Relaxed point defects in ZrO2 (P21/c)

Each is one defect in a periodic cell, named by the atoms that it adds and removes. Nearby atoms may have rearranged, and its site needn't be the most stable one. Unless it was free, the lattice is the bulk crystal's, which may come from another functional.

Pd in place of one Zr atom (O48PdZr23, charge -2), loosely relaxed in r2SCAN:
72
Lattice="6.0163 -5.2254 -5.2712 6.0163 5.2254 -5.2712 3.4307 0 10.5131" pbc="T T T"
O 8.489 0.805 -7.065
Zr 10.345 -0.195 -6.85
Zr 7.408 -2.818 -6.361
Zr 7.358 2.362 -6.389
O 9.106 -1.714 -6.096
O 10.93 1.255 -5.33
O 6.264 -1.28 -5.166
O 6.203 3.818 -5.211
O 11.456 -1.253 -5.146
O 8.095 -3.296 -4.381
O 8.094 1.77 -4.444
Zr 9.86 -2.356 -4.18
Zr 9.847 2.841 -4.181
Zr 4.731 -2.455 -4.126
Zr 6.929 0.206 -3.765
Zr 12.072 0.239 -3.738
O 8.709 -0.801 -3.475
O 5.352 1.276 -2.784
O 10.501 1.361 -2.733
O 5.142 -3.767 -2.612
O 5.886 -1.332 -2.546
O 10.995 -1.33 -2.516
O 5.698 3.743 -2.463
O 2.589 0.909 -1.858
O 7.669 0.86 -1.822
O 12.83 0.856 -1.81
O 7.661 -4.357 -1.625
Zr 4.276 -0.242 -1.559
Zr 14.566 -0.248 -1.565
Zr 9.399 -0.22 -1.534
Zr 6.478 -2.876 -1.14
Zr 6.476 2.386 -1.13
O 3.094 -1.784 -0.868
O 8.245 3.433 -0.874
O 8.234 -1.739 -0.833
O 4.909 1.27 -0.133
O 10.06 1.264 -0.126
O 5.407 -1.258 0.087
O 10.557 -1.27 0.106
Pd 1.199 0.175 0.784
O 7.234 1.75 0.826
O 12.375 1.752 0.808
O 7.209 -3.425 0.883
Zr 8.971 -2.406 1.085
Zr 8.979 2.83 1.064
Zr 6.048 0.214 1.516
Zr 11.217 0.217 1.514
O 2.725 -0.782 1.694
O 7.804 -0.851 1.785
O 12.925 -0.873 1.763
O 7.811 4.368 1.78
O 9.668 -3.903 2.486
O 9.619 1.347 2.488
O 4.496 1.369 2.503
O 10.112 -1.364 2.728
O 4.972 -1.345 2.718
O 10.144 3.871 2.707
O 6.803 0.85 3.445
Zr 3.29 -0.179 3.669
Zr 8.54 -0.244 3.723
Zr 5.624 -2.818 4.151
Zr 5.625 2.383 4.15
O 7.372 -1.77 4.413
O 7.339 3.479 4.416
O 9.181 -3.964 5.09
O 9.208 1.228 5.117
O 4.057 1.267 5.135
O 4.535 -1.267 5.351
O 6.391 1.725 6.052
Zr 8.123 2.838 6.381
Zr 5.213 0.207 6.759
O 6.95 -0.899 7.045

Pd in place of one Zr atom (O48PdZr23, charge -4), loosely relaxed in r2SCAN:
72
Lattice="6.0163 -5.2254 -5.2712 6.0163 5.2254 -5.2712 3.4307 0 10.5131" pbc="T T T"
O 8.467 0.814 -7.07
Zr 10.33 -0.209 -6.835
Zr 7.364 -2.868 -6.435
Zr 7.343 2.425 -6.367
O 9.089 -1.704 -6.154
O 10.891 1.224 -5.305
O 6.193 3.858 -5.302
O 6.303 -1.279 -5.178
O 11.423 -1.303 -5.145
O 8.214 -3.48 -4.72
O 8.082 1.754 -4.441
Zr 4.773 -2.49 -4.166
Zr 9.806 -2.407 -4.222
Zr 9.843 2.839 -4.15
Zr 6.918 0.197 -3.767
Zr 12.104 0.228 -3.781
O 8.677 -0.855 -3.483
Pd 7.537 -4.179 -3.013
O 5.359 1.302 -2.804
O 10.477 1.339 -2.727
O 5.038 -3.747 -2.583
O 5.862 -1.315 -2.549
O 10.987 -1.325 -2.532
O 5.71 3.758 -2.475
O 2.565 0.87 -1.93
O 7.654 0.811 -1.807
O 12.801 0.809 -1.811
Zr 4.264 -0.247 -1.589
Zr 9.415 -0.233 -1.548
Zr 14.613 -0.215 -1.537
Zr 6.451 -2.855 -1.067
Zr 6.479 2.385 -1.145
O 7.395 -4.679 -1.026
O 3.088 -1.763 -0.853
O 8.308 3.311 -0.887
O 8.239 -1.781 -0.829
O 4.936 1.245 -0.174
O 10.072 1.249 -0.122
O 5.39 -1.256 0.079
O 10.558 -1.264 0.087
O 7.222 1.778 0.835
O 12.388 1.756 0.787
O 7.119 -3.264 1.055
Zr 8.963 -2.396 1.081
Zr 8.99 2.825 1.066
Zr 6.062 0.211 1.51
Zr 11.229 0.231 1.515
O 12.935 -0.855 1.736
O 7.864 -0.77 1.748
O 7.84 4.391 1.745
O 2.766 -0.939 1.851
O 9.674 -3.91 2.417
O 4.571 1.354 2.472
O 9.624 1.372 2.495
O 5.087 -1.355 2.737
O 10.106 -1.358 2.692
O 10.172 3.889 2.668
O 6.843 0.871 3.441
Zr 3.27 -0.233 3.686
Zr 8.555 -0.231 3.716
Zr 5.65 -2.84 4.125
Zr 5.637 2.396 4.122
O 7.369 -1.734 4.388
O 7.31 3.52 4.393
O 9.111 -3.843 4.957
O 9.203 1.226 5.118
O 4.064 1.283 5.097
O 4.543 -1.275 5.339
O 6.418 1.746 6.025
Zr 8.178 2.894 6.323
Zr 5.244 0.206 6.7
O 6.968 -0.901 6.997

Pd in place of one Zr atom (O48PdZr23, charge -3, atomic moments summing to 1 μB), loosely relaxed in r2SCAN:
72
Lattice="6.0163 -5.2254 -5.2712 6.0163 5.2254 -5.2712 3.4307 0 10.5131" pbc="T T T"
O 8.486 0.794 -7.059
Zr 10.348 -0.203 -6.852
Zr 7.355 2.375 -6.387
Zr 7.402 -2.852 -6.315
O 9.122 -1.723 -6.12
O 10.947 1.238 -5.332
O 6.142 3.759 -5.29
O 6.267 -1.267 -5.164
O 11.466 -1.256 -5.153
O 8.083 -3.215 -4.373
O 8.087 1.781 -4.444
Zr 9.846 -2.358 -4.188
Zr 9.863 2.838 -4.17
Zr 4.739 -2.466 -4.135
Zr 6.929 0.21 -3.767
Zr 12.075 0.233 -3.735
O 8.723 -0.765 -3.482
O 5.354 1.278 -2.785
O 10.494 1.36 -2.73
O 5.144 -3.767 -2.606
O 5.896 -1.334 -2.547
O 10.986 -1.329 -2.52
O 5.705 3.741 -2.476
O 2.601 0.908 -1.87
O 7.662 0.855 -1.81
O 12.81 0.854 -1.814
O 7.668 -4.371 -1.593
Zr 4.276 -0.247 -1.565
Zr 9.397 -0.217 -1.532
Zr 14.579 -0.229 -1.548
Zr 6.483 -2.883 -1.141
Zr 6.469 2.387 -1.128
O 3.11 -1.795 -0.872
O 8.24 3.422 -0.859
O 8.242 -1.751 -0.841
O 4.909 1.263 -0.133
O 10.053 1.262 -0.121
O 5.416 -1.262 0.086
O 10.553 -1.268 0.109
Pd 1.189 0.146 0.776
O 7.229 1.757 0.833
O 12.358 1.764 0.825
O 7.208 -3.416 0.897
Zr 8.981 -2.412 1.09
Zr 8.976 2.832 1.072
Zr 6.052 0.211 1.519
Zr 11.215 0.213 1.522
O 2.796 -0.852 1.78
O 12.929 -0.862 1.753
O 7.821 -0.841 1.771
O 7.816 4.373 1.784
O 9.674 -3.919 2.477
O 4.496 1.36 2.5
O 9.621 1.351 2.494
O 5.057 -1.355 2.732
O 10.109 -1.38 2.734
O 10.159 3.874 2.691
O 6.819 0.869 3.434
Zr 3.302 -0.202 3.669
Zr 8.546 -0.249 3.723
Zr 5.621 2.385 4.142
Zr 5.631 -2.822 4.158
O 7.341 -1.724 4.426
O 7.286 3.514 4.416
O 9.039 -3.86 5.021
O 9.203 1.208 5.12
O 4.064 1.272 5.14
O 4.523 -1.266 5.348
O 6.396 1.722 6.041
Zr 8.118 2.839 6.36
Zr 5.219 0.205 6.755
O 6.955 -0.893 7.043

Pd in place of one Zr atom (O96PdZr47), relaxed in r2SCAN:
144
Lattice="-4.2926 10.4509 -5.2517 -4.2926 -10.4509 -5.2517 -6.8782 0 10.5326" pbc="T T T"
Pd -7.593 0.105 -8.716
O -9.206 1.28 -8.049
O -8.687 -1.328 -7.754
O -6.918 -4.33 -7.069
O -6.896 0.885 -7.055
Zr -10.354 -0.216 -6.77
Zr -8.13 2.422 -6.363
Zr -8.088 -2.841 -6.323
O -6.387 3.486 -6.068
O -6.371 -1.72 -6.049
O -4.703 -9.005 -5.554
O -4.538 -3.944 -5.365
O -9.69 1.284 -5.386
O -4.537 1.273 -5.365
O -4.529 6.535 -5.361
O -9.209 -1.262 -5.133
O -7.355 1.73 -4.46
O -7.349 -3.487 -4.42
O -7.347 6.981 -4.424
Zr -5.604 -7.65 -4.181
Zr -5.597 8.111 -4.159
Zr -10.783 -2.4 -4.138
Zr -5.619 -2.392 -4.134
Zr -5.635 2.843 -4.144
Zr -8.536 -5.02 -3.712
Zr -3.398 -5.004 -3.723
Zr -8.542 0.221 -3.724
Zr -3.388 0.229 -3.717
Zr -8.546 5.463 -3.715
Zr -3.396 5.462 -3.72
O -6.817 -6.108 -3.427
O -11.962 -0.882 -3.427
O -6.814 -0.871 -3.431
O -6.824 4.356 -3.434
O -10.122 -3.883 -2.722
O -4.962 -3.88 -2.727
O -10.119 1.342 -2.737
O -4.985 1.358 -2.74
O -4.967 6.612 -2.723
O -4.502 -6.585 -2.509
O -9.633 -1.346 -2.501
O -4.485 -1.341 -2.502
O -9.647 3.881 -2.486
O -4.495 3.902 -2.505
O -2.638 -4.351 -1.796
O -7.794 -4.35 -1.794
O -12.944 0.864 -1.803
O -7.796 0.878 -1.803
O -2.674 0.877 -1.815
O -7.794 6.104 -1.799
Zr -6.068 -5.442 -1.522
Zr -11.217 -0.219 -1.508
Zr -6.063 -0.213 -1.512
Zr -6.066 5.016 -1.512
Zr -8.976 -2.828 -1.086
Zr -3.806 -2.822 -1.082
Zr -8.987 2.394 -1.08
Zr -3.832 2.407 -1.092
Zr -8.987 7.612 -1.08
O -7.253 -6.949 -0.79
O -12.38 -1.754 -0.802
O -7.243 -1.741 -0.8
O -2.06 -1.73 -0.812
O -7.26 3.495 -0.8
O -2.149 3.551 -0.8
O -7.244 8.709 -0.806
O -10.556 -3.957 -0.092
O -5.39 -3.95 -0.101
O -10.561 1.261 -0.091
O -5.409 1.273 -0.105
O -10.558 6.477 -0.09
O -5.386 6.493 -0.098
O -10.072 -6.492 0.133
O -4.913 -6.49 0.124
O -10.06 -1.273 0.133
O -4.912 -1.263 0.13
O -4.935 3.958 0.128
O -10.104 3.932 0.155
O -8.214 -8.72 0.819
O -13.383 -3.463 0.849
O -8.223 -3.496 0.841
O -8.224 1.734 0.831
O -3.08 1.741 0.82
O -8.226 6.955 0.833
O -13.475 1.631 0.886
Zr -6.492 -7.617 1.116
Zr -11.635 -2.417 1.107
Zr -6.49 -2.399 1.121
Zr -6.498 2.834 1.117
Zr -11.714 2.783 1.151
Zr -9.405 0.216 1.537
Zr -4.252 0.223 1.533
Zr -9.428 5.436 1.546
Zr -9.407 -5.02 1.553
O -12.769 -0.868 1.849
O -7.675 -0.875 1.827
O -2.513 -0.878 1.841
O -7.691 4.351 1.832
O -7.691 -6.127 1.858
O -12.852 4.337 1.859
O -10.973 -3.889 2.534
O -5.84 -3.887 2.535
O -10.979 1.329 2.545
O -5.82 1.342 2.521
O -10.992 6.569 2.54
O -10.52 -6.589 2.768
O -10.496 -1.358 2.766
O -5.347 -1.346 2.761
O -10.523 3.87 2.769
O -5.356 3.883 2.757
O -10.506 9.107 2.78
O -3.479 0.89 3.447
O -8.662 -4.381 3.483
O -8.658 0.869 3.465
O -8.672 6.107 3.47
Zr -6.924 -0.222 3.747
Zr -6.931 5.015 3.741
Zr -6.94 -5.481 3.777
Zr -12.075 -5.448 3.761
Zr -12.008 -0.241 3.783
Zr -12.074 5.02 3.762
Zr -9.887 -8.114 4.186
Zr -9.828 -2.85 4.182
Zr -9.836 2.401 4.175
Zr -4.685 2.398 4.161
Zr -9.835 7.648 4.18
O -8.15 -7.001 4.518
O -8.104 -1.75 4.458
O -8.108 3.488 4.453
O -6.253 1.269 5.136
O -10.94 -6.463 5.399
O -10.911 -1.272 5.403
O -5.783 -1.276 5.391
O -10.943 3.977 5.398
O -10.929 9.34 5.445
O -9.084 -3.491 6.103
O -9.092 1.753 6.095
Zr -7.36 -2.385 6.394
Zr -7.353 2.835 6.375
Zr -5.105 0.213 6.783
O -8.54 -0.863 7.086
O -8.544 4.362 7.083
O -6.672 1.323 7.731
Zr -7.778 -0.16 9.023

Pd in place of one Zr atom (O96PdZr47, charge -1, atomic moments summing to 1 μB), relaxed in r2SCAN:
144
Lattice="-4.2926 10.4509 -5.2517 -4.2926 -10.4509 -5.2517 -6.8782 0 10.5326" pbc="T T T"
Pd -7.591 0.095 -8.722
O -9.229 1.279 -8.026
O -8.846 -1.448 -7.692
O -6.918 -4.346 -7.073
O -6.874 0.9 -7.03
Zr -10.348 -0.235 -6.774
Zr -8.121 2.397 -6.375
Zr -8.112 -2.859 -6.337
O -6.382 -1.731 -6.064
O -6.385 3.489 -6.072
O -4.68 -9.016 -5.549
O -4.533 -3.939 -5.375
O -9.686 1.273 -5.379
O -4.527 1.269 -5.37
O -4.527 6.512 -5.367
O -9.211 -1.272 -5.106
O -7.351 -3.492 -4.412
O -7.361 1.732 -4.448
O -7.353 6.965 -4.43
Zr -5.584 -7.668 -4.176
Zr -5.634 2.829 -4.154
Zr -10.78 -2.401 -4.13
Zr -5.624 -2.393 -4.148
Zr -5.605 8.087 -4.14
Zr -8.529 -5.024 -3.713
Zr -3.388 -5 -3.734
Zr -8.546 0.218 -3.722
Zr -3.384 0.223 -3.721
Zr -3.388 5.444 -3.729
Zr -8.54 5.452 -3.727
O -6.808 -6.114 -3.432
O -11.959 -0.883 -3.424
O -6.813 -0.872 -3.438
O -6.823 4.342 -3.438
O -10.114 -3.887 -2.722
O -4.961 -3.885 -2.741
O -10.119 1.344 -2.737
O -4.983 1.342 -2.747
O -4.966 6.529 -2.742
O -4.479 -6.587 -2.515
O -9.634 -1.349 -2.49
O -4.485 -1.346 -2.508
O -9.634 3.878 -2.502
O -4.492 3.875 -2.515
O -7.788 -4.361 -1.793
O -2.635 -4.35 -1.803
O -12.929 0.865 -1.809
O -7.795 0.871 -1.8
O -2.664 0.874 -1.817
O -7.794 6.095 -1.801
Zr -6.054 -5.45 -1.529
Zr -11.214 -0.224 -1.504
Zr -6.06 -0.218 -1.52
Zr -6.06 5.003 -1.522
Zr -8.971 -2.835 -1.088
Zr -3.806 -2.827 -1.09
Zr -8.981 2.396 -1.088
Zr -3.822 2.399 -1.095
Zr -8.977 7.614 -1.082
O -7.243 -6.961 -0.805
O -12.378 -1.758 -0.8
O -7.241 -1.745 -0.809
O -2.083 -1.727 -0.807
O -7.249 3.485 -0.806
O -2.139 3.539 -0.804
O -7.253 8.707 -0.791
O -10.546 -3.965 -0.097
O -5.392 -3.955 -0.11
O -10.543 1.261 -0.102
O -5.406 1.268 -0.112
O -10.554 6.494 -0.092
O -5.394 6.483 -0.102
O -10.064 -6.495 0.13
O -4.91 -6.493 0.112
O -10.055 -1.274 0.134
O -4.916 -1.267 0.121
O -10.066 3.955 0.132
O -4.929 3.958 0.126
O -8.21 -8.712 0.818
O -13.377 -3.474 0.849
O -8.22 -3.491 0.834
O -8.219 1.736 0.828
O -3.074 1.739 0.816
O -13.401 1.778 0.83
O -8.222 6.954 0.835
Zr -6.483 -7.616 1.106
Zr -11.631 -2.412 1.113
Zr -6.488 -2.396 1.113
Zr -11.697 2.806 1.119
Zr -6.493 2.833 1.111
Zr -9.404 -5.019 1.548
Zr -9.404 0.22 1.538
Zr -4.249 0.223 1.529
Zr -9.422 5.44 1.548
O -7.668 -6.102 1.826
O -12.747 -0.872 1.838
O -7.669 -0.872 1.819
O -2.545 -0.889 1.83
O -12.822 4.382 1.838
O -7.682 4.352 1.828
O -10.97 -3.889 2.534
O -5.824 -3.881 2.522
O -10.966 1.336 2.539
O -5.826 1.345 2.514
O -10.984 6.58 2.539
O -10.503 -6.581 2.762
O -10.474 -1.353 2.765
O -5.346 -1.348 2.756
O -10.505 3.885 2.775
O -5.35 3.88 2.752
O -10.493 9.113 2.774
O -3.493 0.879 3.446
O -8.644 -4.357 3.464
O -8.647 0.874 3.461
O -8.661 6.103 3.472
Zr -6.916 -0.22 3.74
Zr -6.928 5.009 3.741
Zr -12.07 -5.456 3.758
Zr -6.912 -5.454 3.754
Zr -12.029 -0.239 3.765
Zr -12.072 5.015 3.757
Zr -9.84 -8.1 4.203
Zr -9.823 -2.84 4.172
Zr -9.834 2.398 4.169
Zr -4.679 2.393 4.154
Zr -9.842 7.648 4.188
O -8.102 -6.953 4.454
O -8.1 -1.737 4.458
O -8.1 3.483 4.452
O -6.246 1.268 5.131
O -10.935 -6.457 5.393
O -10.918 -1.27 5.393
O -5.776 -1.271 5.387
O -10.936 3.961 5.394
O -10.942 9.264 5.429
O -9.082 -3.479 6.094
O -9.08 1.743 6.091
Zr -7.353 -2.379 6.39
Zr -7.34 2.827 6.375
Zr -5.102 0.219 6.783
O -8.534 -0.865 7.091
O -8.535 4.345 7.082
O -6.664 1.323 7.734
Zr -7.767 -0.176 9.038
